Relaxed structures: R-3m RbTbS2(10-14) on Pm-3m BaSnO3(110)

2 cells of RbTbS2(10-14) on 3 of BaSnO3(110), with [1-210] along [001]; the film is strained by +1.5% and −2.1% in the plane and +0.5% along its normal. The learned potential PET-MAD placed the film on the substrate, for up to three pairs of terminations. DFT then relaxed up to 6 Å on each side of the interface, with the rest of the substrate held and the rest of the film rigid, and the same atoms of each slab alone.

The interface (21 Ba, 63 O, 14 Rb, 28 S, 21 Sn and 14 Tb atoms), relaxed in r2SCAN+rVV10:
161
Lattice="4.1233 0 0 0 17.4936 0 0 0 53.76" pbc="T T F"
O 2.063 4.47 6.632
O 2.063 10.302 6.632
O 2.063 16.133 6.632
Ba 0.001 5.684 7.64
Ba 0.001 11.515 7.64
Ba 0.001 17.346 7.64
O 0.001 2.621 7.784
O 0.001 8.452 7.784
O 0.001 14.284 7.784
Sn 2.063 2.974 7.881
Sn 2.063 8.805 7.881
Sn 2.063 14.636 7.881
O 2.062 1.304 9.079
O 2.062 7.136 9.079
O 2.062 12.967 9.079
O 2.058 4.23 9.452
O 2.058 10.061 9.452
O 2.058 15.892 9.452
O 4.123 0.017 10.711
Sn 2.061 5.826 10.715
O 4.123 5.848 10.711
Sn 2.061 11.657 10.715
O 4.123 11.679 10.711
Sn 2.061 17.488 10.715
Ba 4.121 2.889 10.762
Ba 4.121 8.72 10.762
Ba 4.121 14.551 10.762
O 2.062 1.458 12.184
O 2.062 4.373 12.184
O 2.062 7.289 12.184
O 2.062 10.205 12.184
O 2.062 13.12 12.184
O 2.062 16.036 12.184
Ba 0 0 13.642
O 0 2.916 13.642
Sn 2.062 2.916 13.642
Ba 0 5.831 13.642
O 0 8.747 13.642
Sn 2.062 8.747 13.642
Ba 0 11.662 13.642
O 0 14.578 13.642
Sn 2.062 14.578 13.642
O 2.062 1.458 15.1
O 2.062 4.373 15.1
O 2.062 7.289 15.1
O 2.062 10.205 15.1
O 2.062 13.12 15.1
O 2.062 16.036 15.1
O 0 0 16.558
Sn 2.062 0 16.558
Ba 0 2.916 16.558
O 0 5.831 16.558
Sn 2.062 5.831 16.558
Ba 0 8.747 16.558
O 0 11.662 16.558
Sn 2.062 11.662 16.558
Ba 0 14.578 16.558
O 2.062 1.458 18.015
O 2.062 4.373 18.015
O 2.062 7.289 18.015
O 2.062 10.205 18.015
O 2.062 13.12 18.015
O 2.062 16.036 18.015
Ba 0 0 19.473
O 0 2.916 19.473
Sn 2.062 2.916 19.473
Ba 0 5.831 19.473
O 0 8.747 19.473
Sn 2.062 8.747 19.473
Ba 0 11.662 19.473
O 0 14.578 19.473
Sn 2.062 14.578 19.473
O 2.062 1.458 20.931
O 2.062 4.373 20.931
O 2.062 7.289 20.931
O 2.062 10.205 20.931
O 2.062 13.12 20.931
O 2.062 16.036 20.931
O 0 0.041 22.333
Ba 0 2.892 22.305
O 0 5.875 22.39
Sn 2.062 5.854 22.432
Ba 0 8.727 22.392
O 0 11.65 22.387
Sn 2.062 11.665 22.393
Ba 0 14.583 22.352
Sn 2.062 17.465 22.379
O 2.061 15.894 23.627
O 2.062 10.091 23.725
O 2.062 4.336 23.765
O 2.062 1.251 23.976
O 2.062 12.97 24.011
O 2.062 7.162 24.123
O 0.001 2.735 25.089
Sn 2.062 2.862 25.11
O 0 14.474 25.081
Sn 2.061 14.657 25.21
Sn 2.062 8.864 25.312
O 0.001 8.514 25.433
Ba 0.001 11.666 25.365
Ba 0.001 5.569 25.629
Ba 0 17.404 25.564
O 2.062 16.165 26.436
O 2.063 10.392 26.596
O 2.063 4.007 26.664
S 0.006 13.171 28.132
Tb 2.066 11.379 28.71
S 0.004 1.273 28.811
Tb 2.065 3.26 28.796
S 0.003 5.058 28.819
Rb 2.066 7.409 28.982
Rb 2.071 15.87 28.99
S 0.004 9.686 29.194
S 2.066 11.803 31.498
S 2.066 3.04 31.585
Tb 0.004 1.23 31.754
Rb 0.004 14.292 31.77
Rb 0.005 5.581 31.947
Tb 0.004 9.96 31.86
S 2.066 16.868 32.048
S 2.066 8.117 32.114
S 0.005 1.287 34.596
S 0.005 10.034 34.596
Rb 2.066 3.825 34.832
Tb 2.066 8.2 34.829
Rb 2.066 12.572 34.832
Tb 2.066 16.947 34.829
S 0.003 6.364 35.067
S 0.003 15.111 35.067
S 2.067 8.228 37.605
S 2.067 16.975 37.605
Rb 0.004 2.019 37.84
Tb 0.004 6.394 37.837
Rb 0.004 10.766 37.84
Tb 0.004 15.141 37.837
S 2.065 4.558 38.076
S 2.065 13.305 38.076
S 0.005 6.422 40.613
S 0.005 15.169 40.613
Rb 2.066 0.213 40.849
Tb 2.066 4.588 40.846
Rb 2.066 8.96 40.849
Tb 2.066 13.335 40.846
S 0.003 2.752 41.085
S 0.003 11.499 41.085
S 2.066 4.65 43.627
S 2.066 13.396 43.627
Tb 0.003 2.845 43.855
Rb 0.006 7.143 43.866
Tb 0.003 11.591 43.855
Rb 0.006 15.89 43.866
S 2.064 0.963 43.981
S 2.064 9.71 43.981
Tb 2.063 0.882 46.612
S 0.005 2.771 46.607
Tb 2.063 9.629 46.612
S 0.005 11.518 46.607
Rb 2.07 5.324 47.109
S 0.004 7.94 47.056
Rb 2.07 14.071 47.109
S 0.004 16.687 47.056

The strained slab of R-3m RbTbS2(10-14) alone (14 Rb, 28 S and 14 Tb atoms), relaxed in r2SCAN+rVV10:
56
Lattice="4.1233 0 0 0 17.4936 0 0 0 32" pbc="T T F"
Rb 2.071 7.47 6.722
Rb 2.07 16.217 6.721
S 0.007 4.861 6.783
S 0.007 13.608 6.783
S 0.007 1.269 7.221
Tb 2.068 3.158 7.219
S 0.007 10.016 7.221
Tb 2.068 11.904 7.22
S 2.068 3.087 9.85
S 2.069 11.834 9.85
Tb 0.008 1.198 9.981
Rb 0.008 5.648 9.981
Tb 0.007 9.945 9.981
Rb 0.008 14.394 9.982
S 2.069 8.137 10.2
S 2.068 16.884 10.2
S 0.007 1.291 12.757
S 0.007 10.038 12.757
Rb 2.068 3.829 12.993
Tb 2.068 8.204 12.99
Rb 2.068 12.576 12.993
Tb 2.068 16.951 12.99
S 0.005 6.368 13.228
S 0.005 15.115 13.228
S 2.069 8.232 15.766
S 2.069 16.979 15.766
Rb 0.007 2.023 16.001
Tb 0.006 6.398 15.998
Rb 0.007 10.77 16.001
Tb 0.006 15.145 15.998
S 2.067 4.562 16.237
S 2.067 13.309 16.237
S 0.007 6.426 18.774
S 0.007 15.173 18.774
Rb 2.068 0.217 19.01
Tb 2.068 4.592 19.007
Rb 2.068 8.964 19.01
Tb 2.068 13.339 19.007
S 0.005 2.756 19.245
S 0.005 11.503 19.245
S 2.069 4.654 21.788
S 2.069 13.4 21.788
Tb 0.006 2.849 22.016
Rb 0.009 7.147 22.026
Tb 0.006 11.595 22.016
Rb 0.009 15.894 22.026
S 2.066 0.967 22.142
S 2.066 9.714 22.142
Tb 2.066 0.886 24.773
S 0.007 2.775 24.768
Tb 2.066 9.633 24.773
S 0.007 11.522 24.768
S 0.006 7.944 25.216
S 0.006 16.691 25.216
Rb 2.072 5.328 25.27
Rb 2.072 14.075 25.27
